Relaxed surfaces of LiPrTe (P4/nmm)

Miller indices refer to the conventional cell with roughly a = 4.5 Å, c = 8.1 Å. A slab's termination, or an adsorbate's site, needn't be the most stable one. Unless it was free, the lattice is the bulk crystal's, which may come from another functional.

A (001) slab (4 Li, 4 Pr and 4 Te atoms), relaxed in r2SCAN with the first 5 atoms held:
12
Lattice="4.3287 0 0 0 4.3287 0 0 0 30.1358" pbc="T T F"
Pr 1.082 1.082 12.95
Te 3.247 3.247 14.153
Li 3.247 1.082 15.983
Li 1.082 3.247 15.983
Te 1.082 1.082 17.814
Li 3.247 1.082 7.86
Li 1.082 3.247 7.86
Te 1.082 1.082 9.706
Pr 3.247 3.247 10.706
Pr 3.247 3.247 18.913
Pr 1.082 1.082 21.189
Te 3.247 3.247 22.11
